Relaxed surfaces of Ag4Li5Sb3 (I-4m2)

Miller indices refer to the conventional cell with roughly a = 4.7 Å, c = 19.9 Å. A slab's termination, or an adsorbate's site, needn't be the most stable one. Unless it was free, the lattice is the bulk crystal's, which may come from another functional.

A (101) slab (12 Ag, 15 Li and 9 Sb atoms), relaxed in r2SCAN with the first 14 atoms held:
36
Lattice="4.7131 0 0 -2.3566 10.2391 0 0 0 27.7766" pbc="T T F"
Li 2.357 1.601 11.403
Li 0 3.221 11.787
Ag 2.357 4.774 12.154
Sb 0 6.395 12.537
Ag 2.357 8.07 12.933
Li 0 9.633 13.303
Ag 0 1.126 13.713
Sb 2.357 2.679 14.08
Li 0 4.299 14.463
Li 2.357 5.963 14.857
Ag 0 7.527 15.227
Sb 2.357 9.202 15.623
Li 2.357 0.516 15.99
Li 0 2.136 16.373
Li 0 4.568 7.442
Sb 0 7.616 7.692
Ag 2.357 6.11 8.055
Ag 2.357 8.913 8.593
Li 2.357 0.359 8.667
Ag 0 2.191 9.221
Sb 2.357 3.657 9.26
Li 0 5.525 9.881
Li 2.357 7.022 10.543
Ag 0 8.517 10.571
Sb 0 0.05 11.007
Ag 2.357 3.625 16.747
Sb 0 5.228 17.113
Ag 2.357 7.381 17.686
Li 0 8.896 17.844
Sb 2.357 1.528 18.683
Ag 2.357 10.204 18.899
Li 0 2.93 19.066
Li 2.357 5.11 19.119
Ag 0 6.751 19.457
Sb 2.357 7.816 20.479
Li 0 9.479 20.607

A (101) slab (12 Ag, 15 Li and 9 Sb atoms), relaxed in r2SCAN with the first 14 atoms held:
36
Lattice="4.7131 0 0 -2.3566 10.2391 0 0 0 27.7663" pbc="T T F"
Li 0 5.384 11.393
Li 2.357 7.048 11.787
Ag 0 8.612 12.156
Sb 0 0.048 12.553
Li 2.357 1.601 12.92
Li 0 3.221 13.303
Ag 2.357 4.774 13.67
Sb 0 6.395 14.054
Ag 2.357 8.07 14.45
Li 0 9.633 14.82
Ag 0 1.126 15.229
Sb 2.357 2.679 15.596
Li 0 4.299 15.98
Li 2.357 5.963 16.373
Li 2.357 8.249 7.509
Sb 0 1.085 7.717
Ag 0 9.858 8.021
Li 2.357 2.416 8.27
Li 0 4.296 8.801
Sb 0 7.339 9.168
Ag 2.357 5.905 9.269
Ag 2.357 9.397 9.924
Li 2.357 0.606 10.468
Ag 0 2.13 10.486
Sb 2.357 3.698 10.926
Ag 0 7.473 16.758
Sb 2.357 9.163 17.113
Li 2.357 0.611 17.581
Li 0 2.328 17.886
Ag 2.357 3.655 18.419
Sb 0 5.351 18.753
Ag 2.357 6.838 18.804
Li 0 8.687 19.359
Ag 0 0.276 19.561
Sb 2.357 1.486 20.275
Li 0 3.07 20.617

A (103) slab (12 Ag, 15 Li and 9 Sb atoms), relaxed in r2SCAN with the first 15 atoms held:
36
Lattice="4.7131 0 0 -2.3566 12.2175 0 0 0 25.9006" pbc="T T F"
Li 0 5.346 11.013
Li 2.357 9.463 11.044
Li 2.357 1.361 11.075
Ag 0 2.672 12.005
Ag 2.357 6.798 12.043
Ag 0 10.764 11.967
Sb 2.357 12.122 12.931
Sb 2.357 4.075 13.001
Sb 0 8.099 12.966
Ag 2.357 1.308 13.927
Li 0 5.377 13.924
Li 2.357 9.457 13.929
Li 0 2.619 14.857
Li 2.357 6.735 14.888
Li 0 10.852 14.919
Li 0 0.003 7.469
Li 2.357 4.261 7.497
Ag 2.357 1.397 8.42
Ag 0 5.551 8.409
Sb 0 2.786 8.497
Ag 2.357 9.509 8.485
Sb 0 10.926 8.95
Sb 2.357 6.775 9.06
Li 0 8.143 9.796
Li 0 0.058 10.131
Ag 2.357 3.873 10.226
Ag 2.357 12.158 15.702
Ag 0 8.09 15.804
Ag 2.357 4.032 16.084
Sb 0 5.415 16.723
Sb 2.357 9.4 16.897
Sb 2.357 1.296 17.039
Ag 0 10.72 17.45
Li 0 2.853 17.668
Li 2.357 6.662 17.701
Li 2.357 11.983 18.285

A (100) slab (20 Ag, 25 Li and 15 Sb atoms), relaxed in r2SCAN with the first 12 atoms held:
60
Lattice="4.7131 0 0 0 19.9285 0 0 0 23.8263" pbc="T T F"
Ag 0 0 11.913
Li 2.357 1.607 11.913
Ag 0 3.387 11.913
Sb 2.357 4.982 11.913
Li 0 6.647 11.913
Li 2.357 8.357 11.913
Ag 0 9.964 11.913
Sb 2.357 11.685 11.913
Li 0 13.281 11.913
Li 2.357 14.946 11.913
Ag 0 16.542 11.913
Sb 2.357 18.208 11.913
Sb 2.357 11.545 6.91
Sb 2.357 18.222 6.879
Sb 2.357 4.935 7.04
Li 0 6.352 7.133
Li 2.357 1.652 7.234
Li 0 12.966 7.19
Li 2.357 15.17 7.29
Ag 0 3.555 7.478
Li 2.357 8.438 7.504
Ag 0 10.187 7.575
Ag 0 16.835 7.593
Ag 0 19.67 7.556
Ag 2.357 13.223 9.298
Ag 2.357 19.793 9.438
Li 2.357 3.404 9.485
Ag 2.357 6.457 9.486
Sb 0 8.176 9.514
Ag 2.357 10.234 9.514
Sb 0 14.862 9.508
Li 2.357 16.727 9.481
Sb 0 1.683 9.555
Li 0 5.054 9.67
Li 0 11.704 9.744
Li 0 18.314 9.841
Li 0 18.314 13.985
Li 0 11.704 14.082
Li 0 5.054 14.156
Sb 0 1.683 14.271
Li 2.357 3.404 14.341
Ag 2.357 6.457 14.341
Sb 0 8.176 14.312
Ag 2.357 10.234 14.313
Sb 0 14.862 14.318
Li 2.357 16.727 14.345
Ag 2.357 19.793 14.388
Ag 2.357 13.223 14.528
Ag 0 16.835 16.234
Ag 0 3.555 16.349
Li 2.357 8.438 16.322
Ag 0 10.187 16.251
Ag 0 19.67 16.27
Li 2.357 15.17 16.536
Li 2.357 1.652 16.592
Li 0 12.966 16.636
Li 0 6.352 16.693
Sb 2.357 4.935 16.786
Sb 2.357 11.545 16.916
Sb 2.357 18.222 16.948

A (116) slab (20 Ag, 25 Li and 15 Sb atoms), relaxed in r2SCAN with the first 12 atoms held:
60
Lattice="6.6654 0 0 0 14.1155 0 0 0 23.9026" pbc="T T F"
Li 3.333 2.294 11.948
Ag 0 6.956 11.905
Sb 4.999 9.312 11.909
Li 1.666 14.022 11.913
Ag 0 2.343 11.997
Li 1.666 4.649 11.951
Sb 4.999 4.649 11.951
Li 3.333 7.005 11.955
Li 1.666 9.392 11.989
Ag 0 11.707 11.951
Ag 3.333 11.707 11.951
Sb 4.999 14.102 11.994
Sb 5.122 13.94 6.887
Sb 4.954 4.523 7.086
Sb 5.069 9.204 7.082
Li 3.643 11.613 7.14
Li 3.619 6.901 7.167
Li 1.737 4.386 7.393
Li 1.459 9.209 7.416
Ag 6.451 2.23 7.532
Li 1.456 14.027 7.461
Ag 6.428 6.843 7.631
Ag 6.415 11.534 7.572
Ag 3.587 2.048 7.668
Ag 3.433 8.961 9.423
Ag 3.493 13.755 9.427
Li 6.555 4.412 9.515
Sb 1.752 6.705 9.542
Sb 1.798 11.428 9.485
Ag 3.442 4.262 9.6
Li 6.567 9.037 9.601
Ag 6.394 13.556 9.56
Sb 1.606 2.015 9.656
Li 4.82 6.586 9.697
Li 4.832 11.274 9.729
Li 5.124 1.91 9.827
Li 5.124 7.389 14.076
Li 4.82 2.713 14.205
Sb 1.606 7.283 14.246
Li 4.832 12.14 14.173
Li 6.567 0.261 14.302
Ag 3.442 5.036 14.303
Ag 6.394 9.858 14.342
Sb 1.752 2.593 14.36
Li 6.555 4.887 14.388
Sb 1.798 11.986 14.418
Ag 3.433 0.338 14.48
Ag 3.493 9.659 14.476
Ag 3.587 7.251 16.235
Ag 6.428 2.456 16.272
Ag 6.415 11.88 16.33
Ag 6.451 7.068 16.37
Li 1.456 9.387 16.442
Li 1.459 0.09 16.487
Li 1.737 4.913 16.51
Li 3.619 2.398 16.736
Sb 5.069 0.094 16.821
Sb 4.954 4.776 16.817
Li 3.643 11.801 16.762
Sb 5.122 9.474 17.015

A (102) slab (20 Ag, 25 Li and 15 Sb atoms), relaxed in r2SCAN with the first 24 atoms held:
60
Lattice="4.7131 0 0 0 22.0454 0 0 0 26.4505" pbc="T T F"
Sb 0 4.429 11.412
Li 0 9.99 11.436
Li 0 15.555 11.461
Ag 0 21.076 11.465
Sb 2.357 0.473 12.148
Ag 2.357 5.984 12.148
Li 2.357 11.496 12.148
Ag 2.357 17.007 12.148
Li 0 7.437 12.835
Ag 0 12.938 12.83
Li 0 1.978 12.86
Sb 0 18.563 12.883
Sb 2.357 14.444 13.542
Li 2.357 3.524 13.591
Ag 2.357 9.046 13.596
Li 2.357 20.006 13.566
Ag 0 4.977 14.278
Sb 0 10.488 14.278
Ag 0 16 14.278
Li 0 21.511 14.278
Ag 2.357 0.908 14.96
Sb 2.357 6.532 15.014
Li 2.357 11.994 14.99
Li 2.357 17.452 14.965
Li 0 17.796 7.516
Li 2.357 13.572 8.186
Ag 2.357 19.209 8.37
Sb 0 20.681 8.495
Ag 0 15.096 8.861
Sb 2.357 16.488 8.857
Li 2.357 21.886 9.273
Li 2.357 5.52 9.598
Ag 2.357 11.077 9.621
Sb 0 12.531 9.853
Li 0 1.499 10.109
Ag 0 18.22 10.154
Ag 0 7.065 10.328
Sb 2.357 8.477 10.581
Li 2.357 14.105 10.771
Ag 2.357 2.944 10.895
Li 2.357 19.573 10.965
Li 0 13.389 15.491
Sb 0 2.466 15.778
Li 0 8.057 15.798
Ag 0 19.035 15.877
Ag 2.357 3.895 16.148
Ag 2.357 14.864 16.272
Sb 2.357 20.514 16.328
Li 2.357 9.638 16.418
Li 0 5.566 17.096
Li 0 21.956 17.067
Ag 0 10.803 17.201
Sb 0 16.513 17.328
Ag 2.357 7.293 17.696
Li 2.357 18.14 17.702
Sb 2.357 12.354 17.929
Ag 0 13.804 18.006
Sb 0 8.315 18.63
Li 2.357 15.159 18.835
Li 2.357 9.781 19.258
